Relaxed structures: P-4m2 Ga2AsP(001) [zincblende (100)] on I-42d SiO2(001)

8 cells of Ga2AsP(001) on 5 of SiO2(001), with [110] along [120]; the film is strained by −1.3% and −1.3% in the plane and +1.3% along its normal. The learned potential PET-MAD placed the film on the substrate, for up to three pairs of terminations. DFT then relaxed up to 6 Å on each side of the interface, with the rest of the substrate held and the rest of the film rigid, and the same atoms of each slab alone.

The strained slab of P-4m2 Ga2AsP(001) [zincblende (100)] alone (32 As, 64 Ga and 32 P atoms), relaxed in r2SCAN+rVV10:
128
Lattice="4.8856 9.7713 0 -9.7713 4.8856 0 0 0 33.6" pbc="T T F"
Ga -2.632 4.753 6.669
Ga -7.518 7.196 6.667
Ga -0.189 9.638 6.667
Ga -5.074 12.081 6.669
P 0.189 1.622 6.851
P -4.697 4.065 6.853
P -0.567 5.442 6.853
P 2.632 6.507 6.852
P -5.453 7.884 6.851
P -2.254 8.951 6.851
P 1.876 10.326 6.851
P -3.009 12.77 6.852
Ga -3.853 2.309 8.296
Ga -0.189 3.531 8.296
Ga -8.739 4.753 8.296
Ga -5.075 5.975 8.296
Ga -1.411 7.197 8.296
Ga 2.254 8.418 8.296
Ga -6.296 9.638 8.296
Ga -2.632 10.86 8.296
As -2.021 2.92 9.768
As 1.642 4.144 9.768
As -6.907 5.362 9.768
As -3.243 6.587 9.768
As 0.422 7.805 9.768
As 4.085 9.03 9.768
As -4.464 10.248 9.768
As -0.8 11.473 9.768
Ga -1.411 1.089 11.217
Ga -6.297 3.532 11.217
Ga -2.633 4.753 11.216
Ga 1.032 5.974 11.217
Ga -7.518 7.196 11.215
Ga -3.854 8.417 11.217
Ga -0.19 9.639 11.215
Ga -5.076 12.082 11.215
P 0.421 1.699 12.569
P -4.465 4.142 12.569
P -0.8 5.363 12.569
P 2.864 6.585 12.569
P -5.686 7.806 12.569
P -2.022 9.028 12.569
P 1.642 10.249 12.569
P -3.243 12.692 12.569
Ga -3.854 2.31 13.928
Ga -0.19 3.531 13.928
Ga -8.74 4.753 13.928
Ga -5.075 5.974 13.928
Ga -1.411 7.196 13.928
Ga 2.253 8.417 13.928
Ga -6.297 9.638 13.928
Ga -2.633 10.86 13.928
As -2.022 2.921 15.386
As 1.642 4.142 15.386
As -6.908 5.363 15.386
As -3.243 6.585 15.386
As 0.421 7.806 15.386
As 4.085 9.028 15.386
As -4.465 10.249 15.386
As -0.8 11.47 15.386
Ga -1.411 1.088 16.844
Ga -6.297 3.531 16.844
Ga -2.633 4.753 16.844
Ga 1.032 5.974 16.844
Ga -7.518 7.196 16.844
Ga -3.854 8.417 16.844
Ga -0.19 9.638 16.844
Ga -5.075 12.081 16.844
P 0.421 1.699 18.202
P -4.465 4.142 18.202
P -0.8 5.363 18.202
P 2.864 6.585 18.202
P -5.686 7.806 18.202
P -2.022 9.028 18.202
P 1.642 10.249 18.202
P -3.243 12.692 18.202
Ga -3.854 2.31 19.561
Ga -0.19 3.531 19.561
Ga -8.74 4.753 19.561
Ga -5.075 5.974 19.561
Ga -1.411 7.196 19.561
Ga 2.253 8.417 19.561
Ga -6.297 9.638 19.561
Ga -2.633 10.86 19.561
As -2.022 2.921 21.019
As 1.642 4.142 21.019
As -6.908 5.363 21.019
As -3.243 6.585 21.019
As 0.421 7.806 21.019
As 4.085 9.028 21.019
As -4.465 10.249 21.019
As -0.8 11.47 21.019
Ga -1.411 1.088 22.477
Ga -6.297 3.531 22.477
Ga -2.633 4.753 22.477
Ga 1.032 5.974 22.477
Ga -7.518 7.196 22.477
Ga -3.854 8.417 22.477
Ga -0.19 9.638 22.477
Ga -5.075 12.081 22.477
P 0.413 1.694 23.824
P -4.473 4.136 23.824
P -0.793 5.364 23.824
P 2.856 6.579 23.824
P -5.678 7.807 23.824
P -2.03 9.022 23.824
P 1.65 10.25 23.824
P -3.235 12.693 23.824
Ga -3.858 2.306 25.215
Ga -0.193 3.528 25.212
Ga -8.744 4.749 25.215
Ga -5.079 5.971 25.212
Ga -1.415 7.192 25.215
Ga 2.249 8.413 25.212
Ga -6.301 9.635 25.215
Ga -2.636 10.856 25.212
As -2.133 3.245 26.756
As 1.743 3.819 26.756
As -7.019 5.688 26.756
As -3.143 6.262 26.756
As 0.31 8.13 26.756
As 4.186 8.705 26.756
As -4.576 10.573 26.756
As -0.7 11.148 26.756
Ga -1.42 1.088 26.873
Ga -6.306 3.531 26.873
Ga 1.023 5.974 26.873
Ga -3.863 8.417 26.873

The interface (32 As, 64 Ga, 100 O, 32 P and 50 Si atoms), relaxed in r2SCAN+rVV10:
278
Lattice="4.8856 9.7713 0 -9.7713 4.8856 0 0 0 53.76" pbc="T T F"
O -2.706 3.161 6.858
O -7.592 8.046 6.858
O -2.706 8.046 6.858
O 2.179 8.046 6.858
O -2.706 12.932 6.858
Si -7.086 4.274 7.745
Si -2.2 4.274 7.745
Si -7.086 9.159 7.745
Si -2.2 9.159 7.745
Si 2.685 9.16 7.745
O -5.567 4.529 8.161
O -0.682 4.529 8.161
O -5.567 9.415 8.161
O -0.682 9.415 8.161
O 4.204 9.415 8.161
O -7.985 5.303 8.605
O -3.099 5.303 8.605
O 1.787 5.303 8.605
O -3.099 10.188 8.605
O 1.787 10.188 8.605
Si -9.439 5.085 9.284
Si -4.553 5.085 9.284
Si 0.332 5.085 9.284
Si -4.553 9.971 9.284
Si 0.332 9.971 9.284
O -0.257 1.563 9.899
O -5.143 6.449 9.899
O -0.258 6.449 9.899
O -5.143 11.335 9.899
O -0.258 11.335 9.899
O -4.333 3.999 10.459
O 0.553 3.999 10.459
O -4.333 8.884 10.459
O 0.553 8.884 10.459
O -4.333 13.77 10.459
Si -4.828 2.606 11.092
Si 0.057 2.606 11.092
Si -4.828 7.492 11.092
Si 0.057 7.492 11.092
Si -4.828 12.377 11.092
O -3.687 1.95 12.023
O -1.257 2.931 11.96
O -8.572 6.836 12.023
O -3.687 6.836 12.023
O 1.199 6.835 12.023
O -6.142 7.817 11.96
O -1.257 7.817 11.96
O 3.629 7.817 11.96
O -3.687 11.721 12.023
O -1.257 12.702 11.96
Si -2.443 2.443 12.926
Si -7.329 7.329 12.926
Si -2.443 7.329 12.926
Si 2.443 7.329 12.926
Si -2.443 12.214 12.926
O -1.916 1.221 13.838
O -2.97 3.664 13.838
O -6.801 6.107 13.838
O -1.916 6.107 13.838
O 2.97 6.107 13.838
O -7.856 8.55 13.838
O -2.97 8.55 13.838
O 1.916 8.55 13.838
O -1.916 10.993 13.838
O -2.97 13.436 13.838
Si -7.329 4.886 14.75
Si -2.443 4.886 14.75
Si 2.443 4.886 14.75
Si -2.443 9.771 14.75
Si 2.443 9.771 14.75
O -6.107 4.359 15.662
O -1.221 4.359 15.662
O -8.55 5.413 15.662
O -3.664 5.413 15.662
O 1.221 5.413 15.662
O -6.107 9.244 15.662
O -1.221 9.244 15.662
O 3.664 9.244 15.662
O -3.664 10.299 15.662
O 1.221 10.299 15.662
Si 0 0 16.575
Si -4.886 4.886 16.575
Si 0 4.886 16.575
Si -4.886 9.771 16.575
Si 0 9.771 16.575
O -0.527 1.221 17.487
O -4.359 3.664 17.487
O 0.527 3.664 17.487
O -5.413 6.107 17.487
O -0.527 6.107 17.487
O -4.359 8.55 17.487
O 0.527 8.55 17.487
O -5.413 10.993 17.487
O -0.527 10.993 17.487
O -4.359 13.435 17.487
Si -4.886 2.443 18.399
Si 0 2.443 18.399
Si -4.886 7.329 18.399
Si 0 7.329 18.399
Si -4.886 12.214 18.399
O 1.308 6.739 19.146
O -3.585 11.602 19.123
O -1.277 3.026 19.204
O -6.113 3.117 19.158
O -3.692 1.913 19.334
O -3.66 6.911 19.393
O -8.611 6.959 19.445
O -6.113 7.775 19.366
O -1.147 7.687 19.477
O 3.754 7.699 19.491
Si -2.399 12.212 20.006
Si -2.422 2.455 20.17
Si 2.331 7.38 20.202
Si -7.346 7.417 20.348
Si -2.439 7.311 20.386
O 1.716 8.774 20.722
O -1.719 10.991 20.803
O -2.985 13.41 20.871
O -1.803 1.227 21.023
O -2.932 3.619 21.148
O -7.069 6.148 21.307
O -2.744 8.591 21.324
O -7.613 8.693 21.309
O -2.172 6.09 21.431
O 2.414 6.4 21.474
Si 2.175 9.893 21.785
Si -7.678 4.802 21.946
Si -2.47 10.069 21.9
Si -2.623 4.76 22.231
O -3.908 10.774 22.155
Si 2.299 5.046 22.343
O 0.874 10.635 22.339
O -9.152 4.879 22.573
O 2.987 9.205 22.996
O -6.634 4.371 23.091
O -3.999 4.954 23.078
O -1.526 10.124 23.211
O -1.471 4.276 23.272
O -6.152 9.963 23.268
O 1.016 5.009 23.365
Si -4.793 10.823 23.514
Si 4.472 9.115 23.642
Si -0.097 10.778 23.617
O 0.522 2.431 23.825
Si -5.22 4.184 23.838
Si -0.044 3.914 23.949
O -5.048 12.406 23.921
O -5.01 2.596 23.951
O -3.94 10.113 24.658
O 0.495 10.006 24.872
Ga 0.044 1.153 25.18
Ga -5.573 5.467 25.841
Ga 0.76 8.826 26.153
Ga -3.94 10.828 26.314
As -0.556 3.408 26.411
As -2.983 3.136 26.82
As -7.829 5.586 26.887
As -1.799 11.668 26.907
As -1.274 7.73 26.987
As 2.948 9.152 26.999
As -6.134 10.31 27.031
As -4.097 6.909 27.111
Ga 1.03 2.457 28.342
Ga -3.716 4.851 28.449
Ga 2.238 11.042 28.399
Ga -2.6 13.377 28.417
Ga 3.44 7.319 28.503
Ga -5.13 8.706 28.516
Ga -1.49 9.819 28.471
Ga -0.338 6.39 28.713
P -0.777 1.816 29.779
P -5.653 4.303 29.778
P -6.957 7.964 29.815
P 0.408 10.41 29.796
P -4.463 12.858 29.813
P 1.622 6.75 29.893
P -3.276 9.206 29.884
P -2.03 5.46 29.955
Ga -1.38 3.596 31.209
Ga 2.239 4.888 31.205
Ga -6.309 6.112 31.157
Ga -2.654 7.371 31.215
Ga 1.004 8.62 31.2
Ga 4.701 9.781 31.172
Ga -3.866 11.051 31.199
Ga -0.204 12.24 31.164
As -3.252 3.072 32.646
As 0.413 4.294 32.646
As -8.137 5.515 32.646
As -4.473 6.736 32.646
As -0.809 7.958 32.646
As 2.855 9.179 32.646
As -5.695 10.401 32.646
As -2.03 11.622 32.646
Ga 1.023 2.461 34.103
Ga -3.862 4.904 34.103
Ga -0.198 6.126 34.103
Ga 3.466 7.347 34.103
Ga -5.084 8.568 34.103
Ga -1.42 9.79 34.103
Ga 2.245 11.011 34.103
Ga -2.641 13.454 34.103
P -0.809 1.851 35.462
P -5.695 4.294 35.462
P -2.03 5.515 35.462
P 1.634 6.736 35.462
P -6.916 7.958 35.462
P -3.252 9.179 35.462
P 0.413 10.401 35.462
P -4.473 12.843 35.462
Ga -1.42 3.683 36.821
Ga 2.245 4.904 36.821
Ga -6.305 6.126 36.821
Ga -2.641 7.347 36.821
Ga 1.023 8.568 36.821
Ga 4.688 9.79 36.821
Ga -3.862 11.011 36.821
Ga -0.198 12.233 36.821
As -3.252 3.072 38.279
As 0.413 4.294 38.279
As -8.137 5.515 38.279
As -4.473 6.736 38.279
As -0.809 7.958 38.279
As 2.855 9.179 38.279
As -5.695 10.401 38.279
As -2.03 11.622 38.279
Ga 1.023 2.461 39.736
Ga -3.862 4.904 39.736
Ga -0.198 6.126 39.736
Ga 3.466 7.347 39.736
Ga -5.084 8.568 39.736
Ga -1.42 9.79 39.736
Ga 2.245 11.011 39.736
Ga -2.641 13.454 39.736
P -0.809 1.851 41.095
P -5.695 4.294 41.095
P -2.03 5.515 41.095
P 1.634 6.736 41.095
P -6.916 7.958 41.095
P -3.252 9.179 41.095
P 0.413 10.401 41.095
P -4.473 12.843 41.095
Ga -1.42 3.683 42.454
Ga 2.245 4.904 42.454
Ga -6.305 6.126 42.454
Ga -2.641 7.347 42.454
Ga 1.023 8.568 42.454
Ga 4.688 9.79 42.454
Ga -3.862 11.011 42.454
Ga -0.198 12.233 42.454
As -3.252 3.07 43.897
As 0.413 4.292 43.897
As -8.138 5.513 43.897
As -4.473 6.735 43.897
As -0.809 7.956 43.897
As 2.856 9.178 43.897
As -5.695 10.398 43.897
As -2.03 11.621 43.897
Ga 1.018 2.458 45.377
Ga -3.867 4.901 45.377
Ga -0.203 6.122 45.378
Ga 3.461 7.344 45.377
Ga -5.089 8.565 45.378
Ga -1.425 9.787 45.377
Ga 2.239 11.007 45.378
Ga -2.646 13.45 45.378
P -0.891 2.085 46.819
P -5.777 4.528 46.819
P -1.959 5.28 46.819
P 1.552 6.971 46.819
P -6.844 7.723 46.819
P -3.334 9.414 46.819
P 0.484 10.166 46.819
P -4.402 12.609 46.819
Ga 2.237 4.904 46.935
Ga -2.649 7.346 46.935
Ga 4.68 9.789 46.935
Ga -0.206 12.232 46.935

The strained slab of P-4m2 Ga2AsP(001) [zincblende (100)] alone (32 As, 64 Ga and 32 P atoms), relaxed in r2SCAN+rVV10:
128
Lattice="4.8856 9.7713 0 -9.7713 4.8856 0 0 0 33.6" pbc="T T F"
Ga -1.406 3.639 6.687
Ga -6.291 6.082 6.688
Ga 1.037 8.525 6.688
Ga -3.849 10.968 6.686
As -3.558 2.923 6.855
As 0.746 4.357 6.854
As -8.444 5.366 6.856
As -4.139 6.801 6.855
As -1.115 7.809 6.855
As 3.189 9.244 6.855
As -6.001 10.252 6.855
As -1.697 11.686 6.853
Ga 1.036 2.419 8.407
Ga -3.85 4.861 8.408
Ga -0.185 6.083 8.407
Ga 3.479 7.304 8.408
Ga -5.071 8.526 8.407
Ga -1.407 9.748 8.407
Ga 2.257 10.969 8.408
Ga -2.628 13.411 8.407
P -0.799 1.816 9.78
P -5.684 4.259 9.78
P -2.015 5.464 9.78
P 1.644 6.702 9.78
P -6.901 7.907 9.78
P -3.241 9.145 9.78
P 0.428 10.35 9.78
P -4.457 12.793 9.779
Ga -1.407 3.64 11.138
Ga 2.258 4.862 11.127
Ga -6.292 6.083 11.138
Ga -2.628 7.304 11.127
Ga 1.036 8.526 11.138
Ga 4.7 9.747 11.127
Ga -3.849 10.969 11.138
Ga -0.185 12.19 11.127
As -3.239 3.03 12.582
As 0.425 4.251 12.582
As -8.124 5.473 12.582
As -4.46 6.694 12.582
As -0.796 7.915 12.582
As 2.868 9.137 12.582
As -5.682 10.358 12.582
As -2.017 11.58 12.582
Ga 1.036 2.419 14.04
Ga -3.85 4.862 14.04
Ga -0.185 6.083 14.04
Ga 3.479 7.305 14.04
Ga -5.071 8.526 14.04
Ga -1.407 9.748 14.04
Ga 2.258 10.969 14.04
Ga -2.628 13.412 14.04
P -0.796 1.808 15.399
P -5.682 4.251 15.399
P -2.017 5.473 15.399
P 1.647 6.694 15.399
P -6.903 7.915 15.399
P -3.239 9.137 15.399
P 0.425 10.358 15.399
P -4.46 12.801 15.399
Ga -1.407 3.64 16.758
Ga 2.257 4.862 16.758
Ga -6.292 6.083 16.758
Ga -2.628 7.305 16.758
Ga 1.036 8.526 16.758
Ga 4.7 9.748 16.758
Ga -3.849 10.969 16.758
Ga -0.185 12.19 16.758
As -3.239 3.03 18.215
As 0.425 4.251 18.215
As -8.124 5.473 18.215
As -4.46 6.694 18.215
As -0.796 7.915 18.215
As 2.868 9.137 18.215
As -5.682 10.358 18.215
As -2.017 11.58 18.215
Ga 1.036 2.419 19.673
Ga -3.85 4.862 19.673
Ga -0.185 6.083 19.673
Ga 3.479 7.305 19.673
Ga -5.071 8.526 19.673
Ga -1.407 9.748 19.673
Ga 2.258 10.969 19.673
Ga -2.628 13.412 19.673
P -0.796 1.808 21.032
P -5.682 4.251 21.032
P -2.017 5.473 21.032
P 1.647 6.694 21.032
P -6.903 7.915 21.032
P -3.239 9.137 21.032
P 0.425 10.358 21.032
P -4.46 12.801 21.032
Ga -1.407 3.64 22.391
Ga 2.257 4.862 22.391
Ga -6.292 6.083 22.391
Ga -2.628 7.305 22.391
Ga 1.036 8.526 22.391
Ga 4.7 9.748 22.391
Ga -3.849 10.969 22.391
Ga -0.185 12.19 22.391
As -3.239 3.027 23.834
As 0.426 4.25 23.834
As -8.125 5.47 23.834
As -4.46 6.693 23.834
As -0.796 7.913 23.834
As 2.869 9.136 23.834
As -5.682 10.356 23.834
As -2.017 11.578 23.834
Ga 1.031 2.416 25.313
Ga -3.854 4.859 25.313
Ga -0.19 6.08 25.315
Ga 3.474 7.301 25.313
Ga -5.076 8.522 25.315
Ga -1.412 9.744 25.313
Ga 2.252 10.965 25.315
Ga -2.633 13.408 25.315
P -0.878 2.043 26.756
P -5.764 4.486 26.756
P -1.946 5.238 26.756
P 1.565 6.929 26.756
P -6.831 7.681 26.756
P -3.321 9.371 26.756
P 0.497 10.123 26.756
P -4.389 12.566 26.756
Ga 2.25 4.861 26.872
Ga -2.636 7.304 26.872
Ga 4.693 9.747 26.872
Ga -0.193 12.19 26.872
